Relaxed structures from a DFT study of an adlayer of atomic Ti on Si-terminated C49-TiSi2(021) (axes a < c < b)

They can include metastable forms and reference structures, such as a clean host or a free molecule. Learned potentials proposed many of the starting structures, and made any amorphous part.

A slab (Si60Ti45, net moment 5.5 μB), relaxed in rev-vdW-DF2 with the first 50 atoms held:
105
Lattice="11.7086 0 0 -1.6479 11.592 0 0 0 25" pbc="T T F"
Si 1.822 2.099 6
Si 10.859 4.418 6
Si 8.188 6.736 6
Si 5.517 9.055 6
Si 2.845 11.373 6
Si 8.806 2.053 6.371
Si 6.135 4.371 6.371
Si 3.464 6.689 6.371
Si 0.793 9.008 6.371
Si 9.83 11.326 6.371
Ti 7.108 0.096 7.026
Ti 4.437 2.414 7.026
Ti 1.766 4.732 7.026
Ti -0.906 7.051 7.026
Ti 8.132 9.369 7.026
Ti 11.299 2.226 7.299
Ti 8.627 4.544 7.299
Ti 5.956 6.863 7.299
Ti 3.285 9.181 7.299
Ti 0.614 11.499 7.299
Si 9.6 0.269 7.954
Si 6.929 2.587 7.954
Si 4.258 4.906 7.954
Si 1.586 7.224 7.954
Si -1.085 9.543 7.954
Si 4.876 0.222 8.325
Si 2.205 2.541 8.325
Si -0.466 4.859 8.325
Si 8.571 7.177 8.325
Si 5.9 9.496 8.325
Si 0.732 0.844 9.162
Si 9.77 3.162 9.162
Si 7.098 5.481 9.162
Si 4.427 7.799 9.162
Si 1.756 10.117 9.162
Si 7.717 0.797 9.533
Si 5.045 3.115 9.533
Si 2.374 5.434 9.533
Si -0.297 7.752 9.533
Si 8.74 10.07 9.533
Ti 3.347 1.158 10.188
Ti 0.676 3.477 10.188
Ti 9.713 5.795 10.188
Ti 7.042 8.114 10.188
Ti 4.371 10.432 10.188
Ti 10.209 0.97 10.46
Ti 7.538 3.289 10.46
Ti 4.866 5.607 10.46
Ti 2.195 7.926 10.46
Ti -0.476 10.244 10.46
Si 5.829 1.319 11.087
Si 3.172 3.644 11.111
Si 0.505 5.972 11.139
Si 9.537 8.295 11.139
Si 6.856 10.608 11.111
Si 1.104 1.31 11.494
Si 10.154 3.631 11.528
Si 7.508 5.927 11.528
Si 4.836 8.232 11.494
Si 2.141 10.561 11.482
Si 8.685 1.931 12.277
Si 6.032 4.234 12.277
Si 3.398 6.606 12.395
Si 0.708 8.91 12.387
Si 9.757 11.249 12.395
Si 3.945 1.82 12.715
Si 1.287 4.167 12.722
Si 10.321 6.496 12.729
Si 7.64 8.816 12.721
Si 4.942 11.117 12.715
Ti 3.252 9.131 13.33
Ti 0.569 11.46 13.33
Ti 11.237 2.196 13.443
Ti 5.935 6.798 13.443
Ti 6.444 2.029 13.463
Ti 3.807 4.4 13.512
Ti 8.608 4.522 13.504
Ti 7.515 11.343 13.512
Ti 1.149 6.705 13.57
Ti 10.172 9.037 13.57
Si 2.093 2.315 14.301
Si 5.691 9.353 14.301
Si -0.499 4.622 14.389
Si 8.341 7.111 14.389
Si 4.717 0.038 14.464
Si 8.764 2.09 14.616
Si 6.178 4.333 14.616
Si 3.455 6.814 14.949
Si 0.803 9.02 14.923
Si 9.956 11.335 14.949
Ti 10.62 6.84 15.284
Ti 7.162 0.084 15.43
Ti 4.417 2.465 15.43
Ti 1.903 4.635 15.421
Ti 8.016 9.491 15.42
Ti 3.256 9.523 15.944
Ti 0.957 11.52 15.944
Ti 0.449 2.068 16.185
Ti 5.678 7.691 16.185
Ti 9.875 3.636 16.267
Ti 7.552 5.652 16.267
Ti 9.795 0.794 16.412
Ti 7.123 2.81 16.371
Ti 4.75 5.171 16.413
Ti 4.997 0.361 17.034

A slab (Si60Ti45, net moment 5.2 μB), relaxed in rev-vdW-DF2 with the first 50 atoms held:
105
Lattice="11.7086 0 0 -1.6479 11.592 0 0 0 25" pbc="T T F"
Si 1.822 2.099 6
Si 10.859 4.418 6
Si 8.188 6.736 6
Si 5.517 9.055 6
Si 2.845 11.373 6
Si 8.806 2.053 6.371
Si 6.135 4.371 6.371
Si 3.464 6.689 6.371
Si 0.793 9.008 6.371
Si 9.83 11.326 6.371
Ti 7.108 0.096 7.026
Ti 4.437 2.414 7.026
Ti 1.766 4.732 7.026
Ti -0.906 7.051 7.026
Ti 8.132 9.369 7.026
Ti 11.299 2.226 7.299
Ti 8.627 4.544 7.299
Ti 5.956 6.863 7.299
Ti 3.285 9.181 7.299
Ti 0.614 11.499 7.299
Si 9.6 0.269 7.954
Si 6.929 2.587 7.954
Si 4.258 4.906 7.954
Si 1.586 7.224 7.954
Si -1.085 9.543 7.954
Si 4.876 0.222 8.325
Si 2.205 2.541 8.325
Si -0.466 4.859 8.325
Si 8.571 7.177 8.325
Si 5.9 9.496 8.325
Si 0.732 0.844 9.162
Si 9.77 3.162 9.162
Si 7.098 5.481 9.162
Si 4.427 7.799 9.162
Si 1.756 10.117 9.162
Si 7.717 0.797 9.533
Si 5.045 3.115 9.533
Si 2.374 5.434 9.533
Si -0.297 7.752 9.533
Si 8.74 10.07 9.533
Ti 3.347 1.158 10.188
Ti 0.676 3.477 10.188
Ti 9.713 5.795 10.188
Ti 7.042 8.114 10.188
Ti 4.371 10.432 10.188
Ti 10.209 0.97 10.46
Ti 7.538 3.289 10.46
Ti 4.866 5.607 10.46
Ti 2.195 7.926 10.46
Ti -0.476 10.244 10.46
Si 5.843 1.336 11.122
Si 3.157 3.652 11.12
Si 0.485 5.964 11.093
Si 9.539 8.268 11.105
Si 6.871 10.598 11.126
Si 1.133 1.289 11.528
Si 10.174 3.596 11.501
Si 7.476 5.933 11.497
Si 4.813 8.263 11.508
Si 2.155 10.586 11.526
Si 3.359 6.576 12.285
Si 0.696 8.896 12.285
Si 9.729 11.195 12.3
Si 8.731 1.974 12.392
Si 6.047 4.29 12.395
Si 3.946 1.857 12.733
Si 1.231 4.173 12.737
Si 10.314 6.447 12.745
Si 7.661 8.772 12.732
Si 4.98 11.129 12.732
Ti 11.263 2.176 13.43
Ti 8.573 4.495 13.352
Ti 5.902 6.823 13.398
Ti 6.469 2.075 13.529
Ti 3.803 4.397 13.523
Ti 1.144 6.703 13.472
Ti 10.18 8.984 13.483
Ti 3.256 9.169 13.462
Ti 7.503 11.37 13.537
Ti 0.613 11.463 13.501
Si 4.805 0.098 14.34
Si 1.987 2.449 14.298
Si 5.795 9.271 14.292
Si -0.631 4.666 14.448
Si 8.517 6.949 14.461
Si 3.502 6.775 14.638
Si 0.821 9.023 14.64
Si 9.892 11.342 14.665
Si 8.73 2.171 14.916
Si 6.211 4.292 14.976
Ti 4.216 2.355 15.392
Ti 1.856 4.849 15.432
Ti -0.736 7.049 15.448
Ti 8.126 9.397 15.404
Ti 5.523 11.542 15.415
Ti 8.874 4.806 15.958
Ti 6.581 6.725 16.096
Ti 1.519 0.883 16.221
Ti 4.433 8.527 16.269
Ti 2.004 10.55 16.252
Ti 9.9 0.413 16.357
Ti 4.327 5.328 16.433
Ti 1.948 7.608 16.366
Ti -0.813 9.818 16.368
Ti 8.892 7.317 17.022

A slab (Si60Ti47, net moment 4.9 μB), relaxed in rev-vdW-DF2 with the first 50 atoms held:
107
Lattice="11.7086 0 0 -1.6479 11.592 0 0 0 25" pbc="T T F"
Si 1.822 2.099 6
Si 10.859 4.418 6
Si 8.188 6.736 6
Si 5.517 9.055 6
Si 2.845 11.373 6
Si 8.806 2.053 6.371
Si 6.135 4.371 6.371
Si 3.464 6.689 6.371
Si 0.793 9.008 6.371
Si 9.83 11.326 6.371
Ti 7.108 0.096 7.026
Ti 4.437 2.414 7.026
Ti 1.766 4.732 7.026
Ti -0.906 7.051 7.026
Ti 8.132 9.369 7.026
Ti 11.299 2.226 7.299
Ti 8.627 4.544 7.299
Ti 5.956 6.863 7.299
Ti 3.285 9.181 7.299
Ti 0.614 11.499 7.299
Si 9.6 0.269 7.954
Si 6.929 2.587 7.954
Si 4.258 4.906 7.954
Si 1.586 7.224 7.954
Si -1.085 9.543 7.954
Si 4.876 0.222 8.325
Si 2.205 2.541 8.325
Si -0.466 4.859 8.325
Si 8.571 7.177 8.325
Si 5.9 9.496 8.325
Si 0.732 0.844 9.162
Si 9.77 3.162 9.162
Si 7.098 5.481 9.162
Si 4.427 7.799 9.162
Si 1.756 10.117 9.162
Si 7.717 0.797 9.533
Si 5.045 3.115 9.533
Si 2.374 5.434 9.533
Si -0.297 7.752 9.533
Si 8.74 10.07 9.533
Ti 3.347 1.158 10.188
Ti 0.676 3.477 10.188
Ti 9.713 5.795 10.188
Ti 7.042 8.114 10.188
Ti 4.371 10.432 10.188
Ti 10.209 0.97 10.46
Ti 7.538 3.289 10.46
Ti 4.866 5.607 10.46
Ti 2.195 7.926 10.46
Ti -0.476 10.244 10.46
Si 5.831 1.322 11.091
Si 3.181 3.636 11.122
Si 0.509 5.963 11.14
Si 9.527 8.299 11.14
Si 6.847 10.616 11.122
Si 1.109 1.294 11.489
Si 10.164 3.632 11.513
Si 7.508 5.937 11.513
Si 4.82 8.236 11.489
Si 2.139 10.559 11.477
Si 8.718 1.95 12.312
Si 6.047 4.269 12.312
Si 3.379 6.587 12.386
Si 0.705 8.906 12.387
Si 9.741 11.227 12.386
Si 3.944 1.81 12.713
Si 1.319 4.155 12.722
Si 10.323 6.498 12.712
Si 7.623 8.846 12.722
Si 4.932 11.115 12.713
Ti 3.235 9.116 13.315
Ti 0.556 11.441 13.315
Ti 6.488 2.079 13.445
Ti 11.278 2.188 13.393
Ti 5.922 6.837 13.392
Ti 3.816 4.385 13.518
Ti 8.617 4.532 13.482
Ti 7.499 11.35 13.517
Ti 1.123 6.705 13.567
Ti 10.175 9.011 13.567
Si -0.52 4.609 14.298
Si 8.331 7.089 14.299
Si 2.159 2.216 14.455
Si 5.586 9.404 14.455
Si 3.005 11.556 14.473
Si 8.904 2.14 14.684
Si 6.208 4.481 14.685
Si 3.374 6.756 14.949
Si 0.823 9.043 14.911
Si 9.909 11.246 14.949
Ti 7.113 0.256 15.335
Ti 4.595 2.442 15.336
Ti 10.543 6.751 15.322
Ti 1.8 4.549 15.432
Ti 7.946 9.378 15.432
Ti 2.485 0.006 15.981
Ti 3.351 9.416 15.98
Ti 0.213 2.043 16.086
Ti 5.688 7.452 16.085
Ti 9.856 3.913 16.307
Ti 7.831 5.67 16.308
Ti 9.57 0.469 16.433
Ti 7.196 2.895 16.352
Ti 4.459 4.903 16.434
Ti 5.026 0.394 17.021
Ti 2.636 2.489 17.084
Ti 5.788 9.915 17.084

A slab (Si60Ti47, net moment 5 μB), relaxed in rev-vdW-DF2 with the first 50 atoms held:
107
Lattice="11.7086 0 0 -1.6479 11.592 0 0 0 25" pbc="T T F"
Si 1.822 2.099 6
Si 10.859 4.418 6
Si 8.188 6.736 6
Si 5.517 9.055 6
Si 2.845 11.373 6
Si 8.806 2.053 6.371
Si 6.135 4.371 6.371
Si 3.464 6.689 6.371
Si 0.793 9.008 6.371
Si 9.83 11.326 6.371
Ti 7.108 0.096 7.026
Ti 4.437 2.414 7.026
Ti 1.766 4.732 7.026
Ti -0.906 7.051 7.026
Ti 8.132 9.369 7.026
Ti 11.299 2.226 7.299
Ti 8.627 4.544 7.299
Ti 5.956 6.863 7.299
Ti 3.285 9.181 7.299
Ti 0.614 11.499 7.299
Si 9.6 0.269 7.954
Si 6.929 2.587 7.954
Si 4.258 4.906 7.954
Si 1.586 7.224 7.954
Si -1.085 9.543 7.954
Si 4.876 0.222 8.325
Si 2.205 2.541 8.325
Si -0.466 4.859 8.325
Si 8.571 7.177 8.325
Si 5.9 9.496 8.325
Si 0.732 0.844 9.162
Si 9.77 3.162 9.162
Si 7.098 5.481 9.162
Si 4.427 7.799 9.162
Si 1.756 10.117 9.162
Si 7.717 0.797 9.533
Si 5.045 3.115 9.533
Si 2.374 5.434 9.533
Si -0.297 7.752 9.533
Si 8.74 10.07 9.533
Ti 3.347 1.158 10.188
Ti 0.676 3.477 10.188
Ti 9.713 5.795 10.188
Ti 7.042 8.114 10.188
Ti 4.371 10.432 10.188
Ti 10.209 0.97 10.46
Ti 7.538 3.289 10.46
Ti 4.866 5.607 10.46
Ti 2.195 7.926 10.46
Ti -0.476 10.244 10.46
Si 5.839 1.333 11.119
Si 3.171 3.651 11.122
Si 0.49 5.963 11.113
Si 9.528 8.279 11.106
Si 6.855 10.597 11.103
Si 1.136 1.295 11.523
Si 10.183 3.608 11.514
Si 7.506 5.935 11.505
Si 4.807 8.273 11.507
Si 2.139 10.58 11.522
Si 8.724 1.947 12.321
Si 0.68 8.891 12.292
Si 9.73 11.206 12.288
Si 6.075 4.292 12.381
Si 3.381 6.606 12.35
Si 1.283 4.153 12.75
Si 10.306 6.473 12.742
Si 7.629 8.797 12.728
Si 4.948 11.123 12.743
Si 3.948 1.848 12.764
Ti 8.621 4.491 13.418
Ti 5.918 6.838 13.375
Ti 6.495 2.084 13.525
Ti 11.289 2.178 13.47
Ti 3.833 4.412 13.532
Ti 1.143 6.699 13.5
Ti 10.151 9.009 13.484
Ti 3.225 9.167 13.463
Ti 7.491 11.341 13.48
Ti 0.581 11.464 13.487
Si 5.752 9.335 14.346
Si 4.774 0.1 14.367
Si 2.109 2.42 14.353
Si -0.59 4.697 14.358
Si 8.445 7.065 14.463
Si 9.848 11.331 14.644
Si 8.852 2.07 14.713
Si 0.774 9.028 14.651
Si 3.515 6.761 14.778
Si 6.221 4.46 14.853
Ti -0.817 7.021 15.434
Ti 8.082 9.491 15.432
Ti 7.148 0.148 15.459
Ti 4.489 2.476 15.468
Ti 1.834 4.776 15.46
Ti 8.608 5.126 16.146
Ti 6.4 7.036 16.064
Ti 1.102 1.138 16.262
Ti 10.595 3.152 16.276
Ti 4.173 8.84 16.264
Ti 1.92 10.581 16.266
Ti 9.945 0.605 16.392
Ti 1.838 7.625 16.407
Ti -0.867 9.816 16.365
Ti 7.229 2.795 16.451
Ti 4.426 5.155 16.468
Ti 8.83 7.562 17.055

A slab (Si60Ti47, net moment 3.3 μB), relaxed in rev-vdW-DF2 with the first 50 atoms held:
107
Lattice="11.7086 0 0 -1.6479 11.592 0 0 0 25" pbc="T T F"
Si 1.822 2.099 6
Si 10.859 4.418 6
Si 8.188 6.736 6
Si 5.517 9.055 6
Si 2.845 11.373 6
Si 8.806 2.053 6.371
Si 6.135 4.371 6.371
Si 3.464 6.689 6.371
Si 0.793 9.008 6.371
Si 9.83 11.326 6.371
Ti 7.108 0.096 7.026
Ti 4.437 2.414 7.026
Ti 1.766 4.732 7.026
Ti -0.906 7.051 7.026
Ti 8.132 9.369 7.026
Ti 11.299 2.226 7.299
Ti 8.627 4.544 7.299
Ti 5.956 6.863 7.299
Ti 3.285 9.181 7.299
Ti 0.614 11.499 7.299
Si 9.6 0.269 7.954
Si 6.929 2.587 7.954
Si 4.258 4.906 7.954
Si 1.586 7.224 7.954
Si -1.085 9.543 7.954
Si 4.876 0.222 8.325
Si 2.205 2.541 8.325
Si -0.466 4.859 8.325
Si 8.571 7.177 8.325
Si 5.9 9.496 8.325
Si 0.732 0.844 9.162
Si 9.77 3.162 9.162
Si 7.098 5.481 9.162
Si 4.427 7.799 9.162
Si 1.756 10.117 9.162
Si 7.717 0.797 9.533
Si 5.045 3.115 9.533
Si 2.374 5.434 9.533
Si -0.297 7.752 9.533
Si 8.74 10.07 9.533
Ti 3.347 1.158 10.188
Ti 0.676 3.477 10.188
Ti 9.713 5.795 10.188
Ti 7.042 8.114 10.188
Ti 4.371 10.432 10.188
Ti 10.209 0.97 10.46
Ti 7.538 3.289 10.46
Ti 4.866 5.607 10.46
Ti 2.195 7.926 10.46
Ti -0.476 10.244 10.46
Si 5.822 1.323 11.089
Si 3.162 3.632 11.09
Si 0.506 5.956 11.131
Si 9.543 8.297 11.142
Si 6.848 10.612 11.131
Si 1.105 1.296 11.499
Si 10.154 3.623 11.515
Si 7.509 5.954 11.522
Si 4.83 8.244 11.516
Si 2.151 10.55 11.499
Si 8.689 1.928 12.279
Si 6.051 4.274 12.278
Si 3.357 6.555 12.279
Si 0.725 8.911 12.407
Si 9.743 11.245 12.407
Si 3.919 1.817 12.712
Si 1.291 4.135 12.735
Si 10.335 6.495 12.735
Si 7.647 8.827 12.735
Si 4.934 11.133 12.735
Ti 0.561 11.44 13.347
Ti 6.453 2.084 13.449
Ti 11.241 2.181 13.423
Ti 3.826 4.364 13.449
Ti 3.249 9.118 13.423
Ti 8.613 4.534 13.474
Ti 1.139 6.699 13.544
Ti 5.949 6.847 13.474
Ti 7.495 11.343 13.544
Ti 10.195 9.049 13.578
Si 8.466 7.055 14.313
Si -0.531 4.602 14.357
Si 5.653 9.395 14.358
Si 4.655 0.111 14.453
Si 2.126 2.308 14.452
Si 8.784 2.129 14.618
Si 6.194 4.439 14.63
Si 3.545 6.679 14.618
Si 0.763 9.033 15.005
Si 9.856 11.3 15.004
Ti 7.101 0.182 15.429
Ti 4.554 2.549 15.355
Ti 1.853 4.74 15.431
Ti -0.948 6.847 15.383
Ti 7.934 9.296 15.383
Ti 2.434 0.107 16.012
Ti 0.236 2.172 16.141
Ti 3.145 9.812 16.142
Ti 9.757 3.803 16.283
Ti 7.445 5.877 16.268
Ti 5.066 7.874 16.284
Ti 7.19 2.895 16.362
Ti 4.526 5.207 16.361
Ti 9.646 0.812 16.474
Ti 2.116 7.348 16.472
Ti 4.882 0.641 17.073
Ti 2.619 2.607 17.073

A slab (Si60Ti47, net moment 5 μB), relaxed in rev-vdW-DF2 with the first 50 atoms held:
107
Lattice="11.7086 0 0 -1.6479 11.592 0 0 0 25" pbc="T T F"
Si 1.822 2.099 6
Si 10.859 4.418 6
Si 8.188 6.736 6
Si 5.517 9.055 6
Si 2.845 11.373 6
Si 8.806 2.053 6.371
Si 6.135 4.371 6.371
Si 3.464 6.689 6.371
Si 0.793 9.008 6.371
Si 9.83 11.326 6.371
Ti 7.108 0.096 7.026
Ti 4.437 2.414 7.026
Ti 1.766 4.732 7.026
Ti -0.906 7.051 7.026
Ti 8.132 9.369 7.026
Ti 11.299 2.226 7.299
Ti 8.627 4.544 7.299
Ti 5.956 6.863 7.299
Ti 3.285 9.181 7.299
Ti 0.614 11.499 7.299
Si 9.6 0.269 7.954
Si 6.929 2.587 7.954
Si 4.258 4.906 7.954
Si 1.586 7.224 7.954
Si -1.085 9.543 7.954
Si 4.876 0.222 8.325
Si 2.205 2.541 8.325
Si -0.466 4.859 8.325
Si 8.571 7.177 8.325
Si 5.9 9.496 8.325
Si 0.732 0.844 9.162
Si 9.77 3.162 9.162
Si 7.098 5.481 9.162
Si 4.427 7.799 9.162
Si 1.756 10.117 9.162
Si 7.717 0.797 9.533
Si 5.045 3.115 9.533
Si 2.374 5.434 9.533
Si -0.297 7.752 9.533
Si 8.74 10.07 9.533
Ti 3.347 1.158 10.188
Ti 0.676 3.477 10.188
Ti 9.713 5.795 10.188
Ti 7.042 8.114 10.188
Ti 4.371 10.432 10.188
Ti 10.209 0.97 10.46
Ti 7.538 3.289 10.46
Ti 4.866 5.607 10.46
Ti 2.195 7.926 10.46
Ti -0.476 10.244 10.46
Si 5.832 1.323 11.103
Si 3.161 3.642 11.106
Si 0.492 5.962 11.114
Si 9.535 8.291 11.122
Si 6.863 10.605 11.119
Si 1.124 1.311 11.504
Si 10.154 3.635 11.515
Si 7.489 5.944 11.523
Si 4.831 8.243 11.522
Si 2.172 10.561 11.507
Si 8.713 1.957 12.322
Si 6.031 4.256 12.288
Si 3.363 6.561 12.292
Si 0.724 8.916 12.354
Si 9.759 11.254 12.379
Si 3.941 1.835 12.728
Si 1.264 4.159 12.741
Si 10.298 6.492 12.75
Si 4.973 11.102 12.743
Si 7.64 8.806 12.763
Ti 11.247 2.212 13.419
Ti 0.594 11.459 13.373
Ti 6.479 2.058 13.481
Ti 3.797 4.362 13.482
Ti 8.582 4.528 13.472
Ti 1.129 6.712 13.501
Ti 5.926 6.826 13.486
Ti 3.28 9.119 13.464
Ti 10.195 9.053 13.532
Ti 7.514 11.361 13.524
Si 4.738 0.055 14.348
Si -0.609 4.715 14.358
Si 8.463 7.066 14.351
Si 5.793 9.376 14.368
Si 2.112 2.395 14.463
Si 6.137 4.39 14.644
Si 8.818 2.1 14.713
Si 3.488 6.672 14.65
Si 0.856 9.068 14.788
Si 9.905 11.425 14.847
Ti 4.564 2.385 15.432
Ti 1.727 4.809 15.431
Ti 7.155 0.141 15.459
Ti -0.879 7.122 15.459
Ti 8.187 9.43 15.467
Ti 2.381 0.363 16.059
Ti 0.173 2.278 16.149
Ti 9.651 3.972 16.277
Ti 7.344 5.884 16.262
Ti 4.864 8.025 16.266
Ti 2.838 10.006 16.263
Ti 9.764 0.59 16.45
Ti 7.215 2.98 16.391
Ti 4.496 5.159 16.366
Ti 1.954 7.523 16.41
Ti -0.872 9.751 16.468
Ti 2.546 2.843 17.058

A slab (Si60Ti50), relaxed in rev-vdW-DF2 with the first 50 atoms held:
110
Lattice="11.7086 0 0 -1.6479 11.592 0 0 0 25" pbc="T T F"
Si 1.822 2.099 6
Si 10.859 4.418 6
Si 8.188 6.736 6
Si 5.517 9.055 6
Si 2.845 11.373 6
Si 8.806 2.053 6.371
Si 6.135 4.371 6.371
Si 3.464 6.689 6.371
Si 0.793 9.008 6.371
Si 9.83 11.326 6.371
Ti 7.108 0.096 7.026
Ti 4.437 2.414 7.026
Ti 1.766 4.732 7.026
Ti -0.906 7.051 7.026
Ti 8.132 9.369 7.026
Ti 11.299 2.226 7.299
Ti 8.627 4.544 7.299
Ti 5.956 6.863 7.299
Ti 3.285 9.181 7.299
Ti 0.614 11.499 7.299
Si 9.6 0.269 7.954
Si 6.929 2.587 7.954
Si 4.258 4.906 7.954
Si 1.586 7.224 7.954
Si -1.085 9.543 7.954
Si 4.876 0.222 8.325
Si 2.205 2.541 8.325
Si -0.466 4.859 8.325
Si 8.571 7.177 8.325
Si 5.9 9.496 8.325
Si 0.732 0.844 9.162
Si 9.77 3.162 9.162
Si 7.098 5.481 9.162
Si 4.427 7.799 9.162
Si 1.756 10.117 9.162
Si 7.717 0.797 9.533
Si 5.045 3.115 9.533
Si 2.374 5.434 9.533
Si -0.297 7.752 9.533
Si 8.74 10.07 9.533
Ti 3.347 1.158 10.188
Ti 0.676 3.477 10.188
Ti 9.713 5.795 10.188
Ti 7.042 8.114 10.188
Ti 4.371 10.432 10.188
Ti 10.209 0.97 10.46
Ti 7.538 3.289 10.46
Ti 4.866 5.607 10.46
Ti 2.195 7.926 10.46
Ti -0.476 10.244 10.46
Si 5.835 1.327 11.143
Si 3.164 3.645 11.143
Si 0.493 5.964 11.143
Si 9.53 8.282 11.143
Si 6.858 10.601 11.143
Si 1.121 1.292 11.483
Si 10.159 3.611 11.483
Si 7.487 5.929 11.483
Si 4.816 8.247 11.483
Si 2.145 10.566 11.483
Si 8.717 1.949 12.368
Si 6.045 4.267 12.368
Si 3.374 6.585 12.368
Si 0.703 8.904 12.368
Si 9.739 11.222 12.368
Si 3.936 1.837 12.735
Si 1.264 4.156 12.735
Si 10.302 6.473 12.735
Si 7.631 8.792 12.735
Si 4.959 11.111 12.735
Ti 11.261 2.182 13.33
Ti 8.589 4.501 13.33
Ti 5.918 6.819 13.33
Ti 3.247 9.137 13.33
Ti 0.575 11.456 13.33
Ti 6.485 2.075 13.528
Ti 3.813 4.393 13.529
Ti 1.142 6.712 13.528
Ti 10.179 9.03 13.529
Ti 7.507 11.349 13.529
Si 1.964 2.263 14.52
Si 10.998 4.578 14.522
Si 8.329 6.899 14.52
Si 5.657 9.217 14.521
Si 2.985 11.533 14.522
Si 8.915 2.177 14.875
Si 6.242 4.494 14.875
Si 3.571 6.812 14.875
Si 0.9 9.132 14.875
Si 9.936 11.448 14.874
Ti 7.094 0.081 15.355
Ti 4.424 2.398 15.355
Ti 1.751 4.718 15.355
Ti -0.918 7.035 15.355
Ti 8.118 9.354 15.355
Ti 2.442 0.12 16.005
Ti -0.225 2.434 16.005
Ti 8.809 4.756 16.005
Ti 6.139 7.073 16.004
Ti 3.469 9.391 16.006
Ti 9.581 0.248 16.47
Ti 6.911 2.566 16.47
Ti 4.239 4.884 16.47
Ti 1.568 7.204 16.47
Ti -1.103 9.521 16.47
Ti 5.011 0.378 17.08
Ti 2.341 2.697 17.079
Ti -0.331 5.015 17.08
Ti 8.706 7.334 17.079
Ti 6.035 9.652 17.079

A slab (Si60Ti50), relaxed in rev-vdW-DF2 with the first 50 atoms held:
110
Lattice="11.7086 0 0 -1.6479 11.592 0 0 0 25" pbc="T T F"
Si 1.822 2.099 6
Si 10.859 4.418 6
Si 8.188 6.736 6
Si 5.517 9.055 6
Si 2.845 11.373 6
Si 8.806 2.053 6.371
Si 6.135 4.371 6.371
Si 3.464 6.689 6.371
Si 0.793 9.008 6.371
Si 9.83 11.326 6.371
Ti 7.108 0.096 7.026
Ti 4.437 2.414 7.026
Ti 1.766 4.732 7.026
Ti -0.906 7.051 7.026
Ti 8.132 9.369 7.026
Ti 11.299 2.226 7.299
Ti 8.627 4.544 7.299
Ti 5.956 6.863 7.299
Ti 3.285 9.181 7.299
Ti 0.614 11.499 7.299
Si 9.6 0.269 7.954
Si 6.929 2.587 7.954
Si 4.258 4.906 7.954
Si 1.586 7.224 7.954
Si -1.085 9.543 7.954
Si 4.876 0.222 8.325
Si 2.205 2.541 8.325
Si -0.466 4.859 8.325
Si 8.571 7.177 8.325
Si 5.9 9.496 8.325
Si 0.732 0.844 9.162
Si 9.77 3.162 9.162
Si 7.098 5.481 9.162
Si 4.427 7.799 9.162
Si 1.756 10.117 9.162
Si 7.717 0.797 9.533
Si 5.045 3.115 9.533
Si 2.374 5.434 9.533
Si -0.297 7.752 9.533
Si 8.74 10.07 9.533
Ti 3.347 1.158 10.188
Ti 0.676 3.477 10.188
Ti 9.713 5.795 10.188
Ti 7.042 8.114 10.188
Ti 4.371 10.432 10.188
Ti 10.209 0.97 10.46
Ti 7.538 3.289 10.46
Ti 4.866 5.607 10.46
Ti 2.195 7.926 10.46
Ti -0.476 10.244 10.46
Si 5.842 1.327 11.136
Si 0.493 5.964 11.127
Si 6.864 10.606 11.13
Si 3.143 3.652 11.154
Si 9.535 8.266 11.151
Si 1.126 1.299 11.489
Si 10.172 3.624 11.518
Si 7.487 5.928 11.489
Si 4.82 8.247 11.482
Si 2.147 10.567 11.482
Si 0.696 8.905 12.349
Si 8.721 1.966 12.368
Si 6.03 4.263 12.361
Si 3.381 6.58 12.356
Si 9.754 11.221 12.368
Si 3.943 1.841 12.737
Si 10.324 6.434 12.734
Si 7.626 8.796 12.723
Si 4.966 11.109 12.728
Si 1.211 4.18 12.751
Ti 5.912 6.815 13.333
Ti 3.253 9.143 13.317
Ti 0.601 11.459 13.339
Ti 11.266 2.153 13.382
Ti 8.561 4.507 13.362
Ti 6.48 2.068 13.53
Ti 3.784 4.385 13.545
Ti 1.168 6.735 13.502
Ti 10.176 9.011 13.528
Ti 7.519 11.367 13.521
Si 2.015 2.315 14.392
Si 8.329 6.971 14.468
Si 5.658 9.21 14.518
Si 3.049 11.563 14.482
Si 6.139 4.456 14.833
Si 0.862 9.067 14.849
Si 10.022 11.429 14.832
Si 8.904 2.197 14.87
Si 3.55 6.788 14.863
Si 10.676 4.179 14.95
Ti 7.136 0.068 15.344
Ti -0.935 6.854 15.308
Ti 8.128 9.403 15.324
Ti 4.365 2.372 15.403
Ti 1.595 4.73 15.361
Ti 6.13 7.108 16.04
Ti 3.452 9.408 15.985
Ti 0.949 11.532 16.007
Ti 8.47 4.992 16.174
Ti 0.145 2.24 16.261
Ti 9.765 0.352 16.414
Ti 6.917 2.614 16.436
Ti 4.239 4.948 16.462
Ti 1.577 7.177 16.453
Ti -1.097 9.499 16.457
Ti 5.106 0.277 17.071
Ti 8.69 7.477 17.08
Ti 6.071 9.669 17.055
Ti -0.546 4.968 17.218
Ti 9.53 2.854 17.403
